Relaxed structures from a DFT study of interstitial H in amorphous In-Ga-Zn oxide (In:Ga:Zn = 2:3:1)

They can include metastable forms and reference structures, such as a clean host or a free molecule. Learned potentials proposed many of the starting structures, and made any amorphous part.

A periodic cell (Ga36HIn24O102Zn12, charge +1), relaxed in r2SCAN:
175
Lattice="12.9499 0 0 0 12.9499 0 0 0 12.9499" pbc="T T T"
O 11.755 9.657 0.032
O 7.889 6.302 0.091
In 11.632 3.164 0.168
O 0.227 6.933 0.17
Ga 0.331 12.837 0.329
Zn 9.997 10.386 0.448
O 0.281 1.815 0.53
O 5.001 0.741 0.684
O 6.381 8.727 0.665
Zn 9.536 5.535 0.802
O 6.735 11.353 0.918
O 1.509 11.578 1.19
In 6.511 5.155 1.257
O 3.086 5.533 1.444
O 10.075 2.023 1.458
O 9.487 11.979 1.504
In 3.008 0.194 1.635
O 2.636 2.457 1.562
Ga 8.315 2.498 1.598
In 12.183 8.345 1.605
O 5.463 3.362 1.703
O 12.539 4.235 1.767
O 12.101 12.569 1.782
In 1.064 5.721 1.883
O 10.365 6.819 1.923
O 1.91 8.431 1.87
Ga 7.769 12.461 1.894
In 3.908 7.69 2.122
O 8.259 4.274 2.203
O 10.172 9.518 2.237
Ga 6.612 9.827 2.162
Ga 10.867 0.768 2.534
O 7.404 1.163 2.502
In 0.751 2.502 2.615
O 5.614 6.467 2.585
Zn 5.482 1.303 2.665
In 3.694 3.937 2.771
O 4.914 9.537 2.821
O 4.396 12.502 3.021
O 0.014 6.948 3.132
Ga 9.486 8.034 3.076
O 7.697 8.452 3.082
In 0.549 11.643 3.125
O 1.63 0.589 3.291
O 12.822 9.597 3.25
Ga 9.599 11.034 3.252
Zn 11.422 5.877 3.444
O 7.624 11.191 3.356
O 12.005 1.88 3.548
O 1.647 4.216 3.642
Ga 1.577 8.728 3.758
Ga 4.076 10.873 3.795
Ga 6.686 7.134 3.912
O 10.187 12.688 3.949
O 4.399 2.16 4.049
Ga 8.488 4.258 4.096
O 3.077 7.644 4.092
O 2.264 10.591 4.165
O 9.252 2.482 4.386
O 8.078 6.084 4.509
O 10.599 7.544 4.528
O 4.431 4.779 4.629
O 10.262 4.887 4.601
Zn 2.862 1.155 4.711
O 9.98 10.126 4.791
In 11.192 3.013 5.04
O 7.056 3.461 5.069
In 11.837 9.235 5.15
O 12.562 11.563 5.196
Zn 6.891 11.718 5.153
Ga 5.244 3.272 5.283
O 5.791 7.699 5.392
O 5.022 11.079 5.361
Ga 1.412 4.362 5.513
In 3.973 6.542 5.603
Ga 11.022 12.597 5.606
Ga 8.082 1.986 5.722
Ga 9.527 6.551 5.72
O 0.861 8.78 5.652
O 6.964 0.558 5.864
O 2.262 2.827 6.006
O 12.556 4.322 6.014
O 1.971 5.999 6.189
O 2.358 0.171 6.263
O 11.292 1.331 6.271
In 1.392 11.304 6.284
O 8.712 8.155 6.42
Ga 9.411 9.991 6.538
O 7.566 10.396 6.533
Ga 6.884 8.477 6.67
Ga 1.119 7.476 6.921
Ga 4.415 10.771 7.035
O 10.075 11.787 6.984
O 5.235 2.761 7.053
O 11.152 9.411 7.255
Ga 1.921 1.643 7.354
O 8.837 2.482 7.368
O 9.887 5.95 7.423
O 2.755 10.239 7.397
Zn 5.861 0.875 7.473
O 12.361 7.012 7.5
O 4.454 5.979 7.608
Ga 12.157 5.145 7.677
O 5.484 9.347 7.723
O 5.209 12.069 8.137
In 10.852 1.904 8.201
Ga 4.996 4.232 8.183
O 7.003 7.273 8.174
Zn 6.8 10.891 8.246
O 0.562 11.58 8.305
O 0.342 1.743 8.36
O 2.119 7.831 8.443
In 11.48 11.191 8.478
O 0.792 4.857 8.619
Ga 8.763 6.93 8.554
O 2.978 1.155 8.827
O 11.312 3.862 8.765
Ga 7.776 2.738 8.882
Ga 11.55 8.026 8.891
In 5.109 7.696 8.984
O 7.088 1.016 9.057
O 3.43 3.925 9.068
In 2.542 5.837 9.093
O 6.551 4.117 9.174
O 9.696 8.451 9.249
O 11.176 0.212 9.301
In 1.87 9.839 9.346
O 12.587 9.41 9.635
O 8.058 11.005 9.615
In 1.081 0.226 9.742
Zn 0.284 3.365 9.73
H 4.433 10.14 9.841
Zn 4.307 12.822 9.873
O 9.106 2.938 10.12
O 8.651 5.931 10.123
O 4.054 9.289 10.11
Ga 3.247 2.507 10.188
O 11.651 6.634 10.243
O 2.609 11.735 10.224
O 4.533 6.191 10.278
Ga 7.481 12.668 10.324
Ga 9.2 9.803 10.415
In 10.361 4.768 10.474
O 10.691 10.921 10.644
In 6.685 5.655 10.727
O 4.757 1.647 10.785
O 1.421 2.15 10.803
O 6.514 7.91 11.013
O 5.882 12.069 11.018
O 1.853 6.157 11.088
Ga 10.778 12.877 11.069
O 8.867 0.203 11.4
O 12.409 4.31 11.424
Ga 0.048 6.085 11.418
Ga 12.468 10.195 11.403
O 1.369 9.693 11.577
O 12.672 12.222 11.582
O 10.912 1.636 11.805
Ga 9.09 2.104 11.768
O 3.268 3.476 12.033
In 4.961 9.033 12.069
O 8.912 9.303 12.15
In 3.586 5.591 12.19
Zn 2.427 11.299 12.181
O 5.653 4.777 12.315
O 9.879 4.17 12.494
Ga 7.662 8.027 12.505
O 2.282 0.409 12.593
In 5.326 2.583 12.578
Ga 1.967 2.263 12.657
O 7.588 2.426 12.823
Zn 1.776 8.287 12.847
O 4.161 10.786 12.839
Ga 5.432 12.102 12.795
O 3.688 7.642 12.889

A periodic cell (Ga36HIn24O102Zn12, charge +1), relaxed in HSE06:
175
Lattice="12.9499 0 0 0 12.9499 0 0 0 12.9499" pbc="T T T"
O 11.759 9.636 0.027
In 11.647 3.148 0.141
O 7.887 6.314 0.137
O 0.23 6.932 0.169
Ga 0.323 12.821 0.334
O 0.289 1.788 0.51
Zn 9.994 10.355 0.45
O 6.388 8.751 0.65
O 4.992 0.741 0.68
Zn 9.535 5.54 0.812
O 6.719 11.366 0.942
O 1.504 11.583 1.2
In 6.506 5.156 1.261
O 3.07 5.525 1.448
O 10.076 2.012 1.451
O 9.481 11.958 1.501
In 2.994 0.191 1.639
O 2.637 2.436 1.559
Ga 8.321 2.495 1.595
In 12.184 8.342 1.611
O 5.447 3.379 1.689
O 12.604 4.194 1.694
O 12.109 12.571 1.801
In 1.054 5.708 1.867
O 10.37 6.829 1.939
O 1.92 8.435 1.882
Ga 7.777 12.456 1.905
In 3.898 7.684 2.135
O 8.247 4.263 2.209
O 10.181 9.516 2.248
Ga 6.603 9.831 2.159
Ga 10.883 0.783 2.54
O 7.4 1.161 2.484
In 0.753 2.496 2.589
O 5.618 6.48 2.574
Zn 5.474 1.286 2.656
In 3.683 3.927 2.761
O 4.909 9.536 2.822
O 4.379 12.488 3.003
O 0.018 6.937 3.11
Ga 9.481 8.04 3.078
O 7.695 8.46 3.076
In 0.556 11.635 3.127
Ga 9.607 11.042 3.247
O 1.622 0.59 3.29
O 12.825 9.592 3.254
O 7.633 11.195 3.364
O 12.005 1.918 3.533
Zn 11.409 5.936 3.501
O 1.645 4.193 3.634
Ga 1.579 8.728 3.766
Ga 4.069 10.869 3.796
Ga 6.686 7.144 3.905
O 10.202 12.695 3.942
O 4.402 2.161 4.041
Ga 8.494 4.266 4.097
O 3.082 7.646 4.101
O 2.26 10.588 4.174
O 9.253 2.496 4.402
O 8.082 6.093 4.49
O 10.584 7.563 4.543
O 4.423 4.773 4.613
O 10.263 4.891 4.612
Zn 2.838 1.182 4.713
O 10.007 10.157 4.792
In 11.192 3.02 5.035
O 7.062 3.476 5.076
In 11.84 9.248 5.154
O 12.578 11.569 5.201
Zn 6.885 11.727 5.161
Ga 5.252 3.276 5.266
O 5.793 7.683 5.392
O 5.008 11.085 5.363
Ga 1.418 4.356 5.497
In 3.973 6.529 5.593
O 0.841 8.742 5.643
Ga 11.028 12.597 5.6
Ga 8.085 2.005 5.734
Ga 9.491 6.577 5.732
O 6.972 0.576 5.863
O 2.258 2.827 6.011
O 12.566 4.31 6.013
O 1.972 5.99 6.178
O 2.35 0.184 6.269
O 11.295 1.338 6.258
In 1.388 11.334 6.302
O 8.685 8.191 6.37
Ga 9.408 9.999 6.525
O 7.564 10.414 6.545
Ga 6.873 8.494 6.662
Ga 1.11 7.456 6.919
O 5.233 2.777 7.037
Ga 4.406 10.775 7.038
O 10.093 11.785 6.978
O 11.145 9.411 7.255
Ga 1.927 1.653 7.361
O 8.842 2.475 7.382
O 9.823 5.976 7.426
O 2.739 10.256 7.4
Zn 5.871 0.882 7.47
O 12.359 6.982 7.523
O 4.458 5.986 7.599
Ga 12.207 5.114 7.685
O 5.468 9.348 7.716
O 5.206 12.072 8.132
In 10.866 1.903 8.183
Ga 4.998 4.239 8.17
O 7.006 7.317 8.183
Zn 6.789 10.886 8.255
O 0.55 11.582 8.316
O 0.352 1.732 8.371
O 2.104 7.82 8.441
In 11.477 11.189 8.475
O 0.825 4.832 8.626
Ga 8.743 6.927 8.59
O 2.987 1.168 8.828
O 11.307 3.862 8.754
Ga 7.781 2.746 8.889
Ga 11.547 8.012 8.902
In 5.108 7.692 8.972
O 7.088 1.028 9.063
O 3.45 3.939 9.082
In 2.548 5.84 9.111
O 6.554 4.13 9.158
O 11.151 0.215 9.281
O 9.698 8.442 9.259
In 1.863 9.829 9.343
O 12.591 9.397 9.638
O 8.042 10.999 9.63
In 1.115 0.223 9.73
Zn 0.289 3.351 9.748
H 4.42 10.122 9.851
Zn 4.321 12.83 9.878
O 9.09 2.965 10.139
O 8.634 5.925 10.148
O 4.059 9.266 10.11
Ga 3.26 2.518 10.191
O 2.612 11.726 10.204
O 4.525 6.204 10.274
O 11.649 6.621 10.255
Ga 7.486 12.675 10.323
Ga 9.203 9.805 10.411
In 10.358 4.768 10.474
O 10.696 10.921 10.622
In 6.664 5.646 10.722
O 4.76 1.664 10.797
O 1.445 2.131 10.801
O 6.504 7.882 11.03
O 5.892 12.099 11.03
Ga 10.784 12.883 11.05
O 1.854 6.138 11.097
O 8.877 0.209 11.385
O 12.413 4.301 11.406
Ga 0.048 6.074 11.426
Ga 12.469 10.192 11.403
O 1.369 9.694 11.573
O 12.66 12.212 11.59
O 10.908 1.637 11.795
Ga 9.09 2.101 11.765
O 3.266 3.474 12.044
In 4.955 9.004 12.073
O 8.91 9.29 12.137
In 3.583 5.583 12.198
Zn 2.435 11.298 12.169
O 5.652 4.784 12.316
O 9.914 4.188 12.499
Ga 7.659 8.02 12.507
O 2.294 0.387 12.596
In 5.325 2.584 12.586
Ga 1.98 2.237 12.654
O 7.597 2.433 12.822
O 4.175 10.772 12.801
Ga 5.431 12.1 12.8
O 3.69 7.626 12.903
Zn 1.778 8.287 12.856

A periodic cell (Ga36HIn24O102Zn12, charge +1), relaxed in r2SCAN:
175
Lattice="12.9499 0 0 0 12.9499 0 0 0 12.9499" pbc="T T T"
O 11.754 9.659 0.022
O 7.87 6.332 0.117
In 11.635 3.181 0.17
O 0.253 6.942 0.151
Ga 0.33 12.85 0.34
O 0.297 1.836 0.504
Zn 9.993 10.384 0.462
O 6.297 8.771 0.634
O 5.013 0.756 0.692
Zn 9.523 5.552 0.777
O 6.762 11.356 0.989
O 1.494 11.582 1.202
In 6.502 5.154 1.254
O 10.071 2.029 1.448
O 3.099 5.519 1.41
O 9.495 11.983 1.534
In 3.008 0.189 1.644
O 2.645 2.464 1.553
Ga 8.309 2.5 1.583
In 12.203 8.357 1.599
O 5.469 3.352 1.703
O 12.537 4.254 1.756
O 12.101 12.595 1.785
In 1.081 5.737 1.867
O 10.371 6.824 1.9
O 1.914 8.436 1.872
Ga 7.788 12.467 1.971
In 3.926 7.717 2.104
O 8.258 4.275 2.186
Ga 6.601 9.82 2.161
O 10.19 9.526 2.251
Ga 10.861 0.784 2.543
O 7.405 1.183 2.516
In 0.756 2.519 2.598
O 5.606 6.464 2.587
Zn 5.481 1.33 2.663
In 3.704 3.947 2.762
O 4.924 9.546 2.87
O 7.696 8.445 3.037
O 4.402 12.508 3.022
O 0.01 6.949 3.118
Ga 9.488 8.029 3.052
In 0.54 11.654 3.136
O 1.624 0.601 3.276
O 12.831 9.6 3.255
Ga 9.613 11.036 3.277
Zn 11.42 5.871 3.414
O 7.64 11.191 3.409
O 12.008 1.906 3.539
O 1.647 4.259 3.59
Ga 1.591 8.744 3.759
Ga 4.083 10.891 3.828
Ga 6.684 7.144 3.903
O 10.193 12.703 3.963
O 4.391 2.158 4.06
Ga 8.491 4.266 4.078
O 3.084 7.647 4.083
O 2.268 10.602 4.174
O 9.258 2.485 4.376
O 8.077 6.093 4.488
O 10.59 7.547 4.515
O 4.414 4.765 4.64
O 10.257 4.891 4.577
Zn 2.86 1.147 4.699
O 9.973 10.129 4.814
In 11.188 3.024 5.041
O 7.059 3.466 5.054
In 11.824 9.23 5.147
O 12.545 11.564 5.183
Zn 6.897 11.696 5.195
Ga 5.25 3.266 5.289
Ga 1.382 4.425 5.445
O 5.794 7.702 5.387
O 4.993 11.146 5.412
In 3.979 6.545 5.604
Ga 11.026 12.612 5.624
Ga 8.088 1.995 5.706
Ga 9.514 6.565 5.71
O 0.857 8.809 5.664
O 6.994 0.555 5.864
O 2.137 2.832 5.913
O 12.542 4.356 5.991
O 2.225 0.195 6.232
O 1.961 6.024 6.154
O 11.321 1.351 6.289
In 1.352 11.264 6.3
O 8.693 8.165 6.419
Ga 9.395 10.006 6.559
O 7.556 10.413 6.595
Ga 6.867 8.475 6.689
Ga 1.118 7.491 6.922
O 10.071 11.805 6.993
O 5.258 2.733 7.055
Ga 4.4 10.776 7.085
Ga 1.6 1.68 7.192
O 11.138 9.412 7.262
O 8.832 2.481 7.361
O 9.86 5.958 7.407
O 2.731 10.273 7.439
Zn 5.976 0.849 7.498
O 12.362 7.018 7.502
O 4.451 5.95 7.6
Ga 12.177 5.153 7.67
O 5.471 9.356 7.704
H 3.452 0.597 8.161
In 10.82 1.917 8.228
Ga 5.016 4.223 8.176
O 6.977 7.292 8.202
O 5.144 12.126 8.197
Zn 6.729 10.831 8.332
O 0.5 11.684 8.252
O 0.235 1.787 8.396
O 2.144 7.792 8.418
Ga 8.748 6.939 8.546
In 11.467 11.185 8.486
O 2.845 1.201 8.615
O 0.821 4.832 8.586
O 11.305 3.895 8.75
Ga 7.797 2.736 8.89
Ga 11.569 8.042 8.898
O 3.44 3.863 9.035
O 7.139 1.001 9.1
In 2.579 5.806 9.063
In 5.079 7.751 9.062
O 6.555 4.08 9.192
O 11.179 0.218 9.326
O 9.708 8.438 9.267
In 2.077 9.754 9.443
O 12.637 9.421 9.62
O 8.078 10.994 9.611
In 0.964 0.198 9.745
Zn 0.292 3.391 9.752
O 9.159 2.905 10.099
O 8.653 5.912 10.102
O 4.022 9.206 10.116
Zn 4.388 12.569 10.118
Ga 3.277 2.49 10.187
O 11.676 6.639 10.246
O 2.578 11.807 10.227
O 4.561 6.098 10.254
Ga 9.205 9.783 10.435
Ga 7.551 12.649 10.35
In 10.375 4.787 10.459
O 10.701 10.905 10.645
O 4.705 1.515 10.75
O 1.479 2.103 10.741
In 6.688 5.658 10.713
O 6.515 7.883 11.007
O 1.877 6.106 11.062
O 6 12.035 11.129
Ga 10.796 12.871 11.094
O 8.912 0.192 11.444
O 12.434 4.304 11.417
Ga 0.077 6.086 11.409
Ga 12.48 10.174 11.386
O 1.381 9.71 11.604
O 12.677 12.229 11.586
O 10.945 1.646 11.809
Ga 9.124 2.108 11.77
O 3.308 3.439 12
In 4.896 9.086 11.974
In 3.616 5.593 12.173
O 8.884 9.312 12.173
Zn 2.41 11.319 12.204
O 5.681 4.735 12.307
O 9.881 4.18 12.473
Ga 7.602 8.051 12.52
O 2.283 0.408 12.613
Ga 1.99 2.254 12.645
In 5.343 2.558 12.551
O 7.596 2.412 12.799
Zn 1.806 8.289 12.849
O 3.702 7.643 12.889
O 4.147 10.833 12.865
Ga 5.465 12.089 12.882

A periodic cell (Ga36HIn24O102Zn12, charge +1), relaxed in HSE06:
175
Lattice="12.9499 0 0 0 12.9499 0 0 0 12.9499" pbc="T T T"
O 11.765 9.645 0.016
In 11.651 3.165 0.14
O 7.865 6.337 0.154
O 0.256 6.939 0.152
Ga 0.324 12.836 0.339
O 0.305 1.808 0.481
Zn 9.994 10.356 0.459
O 6.311 8.79 0.614
O 5.006 0.754 0.69
Zn 9.522 5.557 0.786
O 6.744 11.366 1.011
O 1.491 11.587 1.207
In 6.498 5.152 1.263
O 10.072 2.018 1.441
O 3.081 5.509 1.415
O 9.488 11.963 1.527
In 2.995 0.188 1.649
O 2.645 2.444 1.552
Ga 8.316 2.497 1.584
In 12.204 8.354 1.602
O 5.452 3.365 1.696
O 12.604 4.208 1.682
O 12.11 12.594 1.796
In 1.068 5.72 1.852
O 10.373 6.834 1.915
O 1.924 8.443 1.884
Ga 7.794 12.461 1.977
In 3.913 7.707 2.122
O 8.246 4.264 2.193
Ga 6.591 9.819 2.154
O 10.198 9.524 2.256
Ga 10.879 0.796 2.542
O 7.4 1.179 2.497
In 0.756 2.511 2.574
O 5.61 6.478 2.578
Zn 5.473 1.317 2.657
In 3.691 3.938 2.755
O 4.918 9.542 2.866
O 7.692 8.455 3.034
O 4.385 12.494 3.007
O 0.013 6.939 3.094
Ga 9.482 8.039 3.053
In 0.547 11.644 3.135
O 1.615 0.599 3.275
O 12.832 9.594 3.258
Ga 9.621 11.045 3.267
O 7.652 11.198 3.416
O 12.008 1.939 3.523
Zn 11.402 5.937 3.476
O 1.643 4.237 3.586
Ga 1.594 8.745 3.768
Ga 4.076 10.885 3.826
Ga 6.682 7.154 3.899
O 10.213 12.709 3.951
O 4.393 2.158 4.057
Ga 8.496 4.274 4.08
O 3.086 7.648 4.095
O 2.264 10.597 4.181
O 9.257 2.498 4.392
O 8.078 6.102 4.471
O 10.575 7.566 4.529
O 4.407 4.761 4.627
O 10.257 4.893 4.586
Zn 2.838 1.17 4.701
O 10.001 10.158 4.808
In 11.188 3.032 5.03
O 7.064 3.48 5.061
In 11.828 9.244 5.152
O 12.564 11.571 5.185
Zn 6.889 11.71 5.198
Ga 5.255 3.271 5.275
Ga 1.387 4.416 5.434
O 5.792 7.686 5.39
O 4.98 11.143 5.411
In 3.978 6.532 5.6
Ga 11.035 12.615 5.613
Ga 8.089 2.013 5.719
Ga 9.472 6.598 5.722
O 0.839 8.777 5.658
O 6.997 0.574 5.864
O 2.129 2.828 5.924
O 12.55 4.344 5.99
O 1.959 6.015 6.146
O 2.224 0.204 6.242
O 11.324 1.359 6.272
In 1.347 11.292 6.321
O 8.661 8.209 6.357
Ga 9.39 10.018 6.538
O 7.553 10.436 6.603
Ga 6.854 8.495 6.681
Ga 1.107 7.472 6.922
O 5.257 2.751 7.042
O 10.088 11.805 6.978
Ga 4.391 10.777 7.086
Ga 1.605 1.683 7.207
O 11.127 9.416 7.261
O 8.836 2.474 7.375
O 9.79 5.988 7.409
Zn 5.981 0.86 7.498
O 12.357 6.99 7.523
O 2.717 10.29 7.451
O 4.453 5.956 7.597
Ga 12.225 5.124 7.678
O 5.46 9.361 7.704
H 3.453 0.604 8.156
In 10.835 1.919 8.205
Ga 5.019 4.229 8.168
O 6.984 7.334 8.205
O 5.138 12.131 8.188
Zn 6.723 10.84 8.332
O 0.476 11.71 8.252
O 0.241 1.774 8.411
O 2.126 7.778 8.421
In 11.461 11.188 8.479
O 2.857 1.205 8.618
O 0.853 4.808 8.593
Ga 8.73 6.935 8.588
O 11.297 3.898 8.738
Ga 7.803 2.743 8.899
Ga 11.568 8.032 8.909
O 3.458 3.873 9.048
O 7.138 1.012 9.105
In 2.589 5.808 9.079
In 5.096 7.743 9.064
O 6.56 4.091 9.178
O 11.127 0.221 9.3
O 9.709 8.431 9.277
In 2.098 9.728 9.452
O 12.636 9.415 9.619
O 8.061 10.991 9.628
In 0.998 0.187 9.744
Zn 0.301 3.377 9.766
O 9.142 2.934 10.121
O 8.639 5.906 10.132
O 4.026 9.167 10.123
Zn 4.397 12.586 10.117
Ga 3.291 2.505 10.199
O 2.587 11.793 10.212
O 4.558 6.1 10.257
O 11.676 6.629 10.257
Ga 9.209 9.789 10.43
Ga 7.552 12.657 10.352
In 10.373 4.785 10.459
O 10.704 10.909 10.631
O 1.503 2.084 10.74
In 6.673 5.638 10.72
O 4.711 1.535 10.763
O 6.506 7.851 11.019
O 1.88 6.088 11.069
O 6.004 12.065 11.138
Ga 10.795 12.879 11.069
O 8.916 0.199 11.434
O 12.439 4.297 11.398
Ga 0.079 6.076 11.415
Ga 12.485 10.171 11.379
O 1.386 9.704 11.597
O 12.677 12.226 11.577
O 10.94 1.644 11.8
Ga 9.123 2.107 11.77
O 3.306 3.436 12.013
In 4.892 9.056 11.981
In 3.614 5.586 12.181
O 8.887 9.295 12.158
Zn 2.418 11.314 12.197
O 5.678 4.736 12.316
O 9.917 4.197 12.479
Ga 7.604 8.04 12.516
O 2.3 0.389 12.615
Ga 2.003 2.228 12.643
In 5.342 2.558 12.565
O 7.603 2.422 12.802
O 4.16 10.818 12.832
O 3.705 7.626 12.907
Zn 1.807 8.285 12.861
Ga 5.462 12.086 12.885

A periodic cell (Ga36HIn24O102Zn12, charge -1), relaxed in r2SCAN:
175
Lattice="12.9499 0 0 0 12.9499 0 0 0 12.9499" pbc="T T T"
In 11.662 3.157 0.146
O 7.982 6.445 0.245
O 0.225 6.859 0.155
Ga 0.332 12.83 0.342
Zn 9.961 10.401 0.444
O 0.313 1.814 0.468
O 6.331 8.845 0.59
O 5.005 0.809 0.676
Zn 9.655 5.645 0.754
O 6.511 11.486 1.016
O 1.458 11.528 1.195
In 6.602 5.242 1.318
O 3.082 5.539 1.426
O 10.162 2.083 1.52
O 2.658 2.425 1.535
O 9.402 12.003 1.482
In 3.035 0.114 1.589
Ga 8.403 2.53 1.614
In 12.223 8.337 1.557
O 5.518 3.433 1.717
O 12.576 4.184 1.752
O 1.847 8.406 1.837
O 12.074 12.595 1.783
In 1.059 5.683 1.88
O 10.452 6.894 1.94
Ga 7.687 12.501 1.894
In 3.887 7.719 2.08
Ga 6.545 9.901 2.113
O 8.324 4.294 2.219
O 10.14 9.592 2.233
O 7.443 1.226 2.517
Ga 10.903 0.809 2.592
Zn 5.522 1.451 2.576
In 0.782 2.455 2.607
O 5.607 6.526 2.577
In 3.684 3.935 2.74
O 4.871 9.546 2.807
O 7.683 8.495 3.032
Ga 9.484 8.097 3.057
In 0.523 11.615 3.105
O 0.068 6.939 3.159
O 12.765 9.581 3.229
Ga 9.53 11.092 3.25
O 4.271 12.538 3.168
O 1.626 0.545 3.255
O 7.573 11.247 3.383
Zn 11.438 5.952 3.53
O 12.048 1.875 3.639
O 1.655 4.171 3.633
Ga 1.485 8.632 3.745
Ga 4.008 10.816 3.817
Ga 6.691 7.183 3.892
O 4.412 2.18 3.987
O 10.169 12.729 3.965
Ga 8.48 4.258 4.122
O 3.064 7.664 4.06
O 2.196 10.559 4.183
Zn 3.131 0.809 4.531
O 9.212 2.498 4.519
O 8.076 6.1 4.476
O 10.569 7.578 4.53
O 4.407 4.823 4.576
O 10.279 4.894 4.617
O 9.921 10.162 4.778
O 6.965 3.47 4.962
In 11.179 3.01 5.11
In 11.787 9.302 5.15
O 12.533 11.608 5.161
Zn 6.795 11.746 5.199
Ga 5.141 3.301 5.286
O 5.782 7.683 5.375
O 4.952 11.005 5.376
Ga 1.496 4.296 5.513
In 3.948 6.566 5.585
O 0.773 8.691 5.601
Ga 11.009 12.661 5.634
Ga 7.888 2.005 5.745
Ga 9.488 6.579 5.722
O 6.753 0.584 5.918
O 12.63 4.264 6.019
O 2.577 2.95 6.053
O 1.95 5.985 6.139
O 2.582 0.155 6.229
In 1.388 11.397 6.259
O 11.211 1.371 6.406
O 8.668 8.174 6.38
Ga 9.333 10.028 6.521
O 7.497 10.398 6.526
Ga 6.854 8.437 6.681
Ga 1.044 7.415 6.88
Ga 4.343 10.649 7.044
O 10.022 11.838 6.976
O 5.329 2.85 7.05
O 11.071 9.423 7.22
Ga 2.354 1.681 7.339
O 8.588 2.468 7.418
O 9.789 5.898 7.397
O 2.648 10.205 7.378
O 12.288 6.94 7.489
Zn 5.581 0.856 7.609
O 4.429 6.039 7.595
Ga 12.205 5.055 7.677
O 5.438 9.257 7.675
O 0.395 11.703 8.086
O 0.755 1.784 8.247
Ga 4.998 4.313 8.162
O 7.005 7.285 8.225
O 5.139 11.906 8.177
In 10.456 1.906 8.283
Zn 6.715 10.775 8.296
O 2.033 7.744 8.396
In 11.418 11.17 8.429
Ga 8.745 6.856 8.588
O 3.626 1.195 8.666
O 11.308 3.782 8.726
O 0.79 4.883 8.679
Ga 11.587 7.954 8.931
O 7.06 0.835 9.046
Ga 7.518 2.642 8.981
O 3.405 3.885 8.98
O 6.622 4.259 9.043
In 2.583 5.822 9.086
In 5.1 7.735 9.092
O 11.37 0.328 9.329
O 9.75 8.341 9.275
In 1.998 9.652 9.396
O 8.244 10.933 9.371
In 0.852 0.206 9.603
O 12.638 9.37 9.585
Zn 0.515 3.263 9.651
Zn 4.095 12.474 9.768
Ga 3.596 2.467 10.148
O 9.06 2.806 10.053
O 3.965 9.164 10.11
O 2.297 11.689 10.098
O 8.688 5.869 10.167
O 4.556 6.062 10.244
O 11.693 6.567 10.274
Ga 7.545 12.477 10.265
In 10.419 4.715 10.439
Ga 9.233 9.747 10.364
O 10.732 10.894 10.536
O 5.37 2.323 10.639
O 1.702 2.016 10.682
In 6.685 5.633 10.696
O 6.517 7.855 11.002
O 1.905 6.176 11.095
Ga 10.844 12.851 11.063
O 6.287 11.529 11.152
H 4.337 0.093 11.266
O 8.94 0.11 11.304
O 12.534 4.186 11.362
Ga 0.108 5.981 11.404
Ga 12.472 10.149 11.365
O 1.342 9.647 11.605
O 12.626 12.192 11.617
Ga 9.072 1.98 11.715
O 10.889 1.619 11.834
O 3.337 3.455 12.035
In 4.927 9.191 11.95
O 8.898 9.336 12.106
Zn 2.373 11.306 12.092
In 3.648 5.608 12.193
O 5.733 4.915 12.401
O 9.983 4.273 12.471
Ga 7.618 8.082 12.496
O 2.234 0.35 12.619
Ga 2.028 2.222 12.591
In 5.424 2.698 12.626
Ga 5.348 12.193 12.588
O 7.696 2.413 12.845
Zn 1.814 8.212 12.798
O 3.742 7.68 12.874
O 11.7 9.621 12.929
O 4.07 10.874 12.856
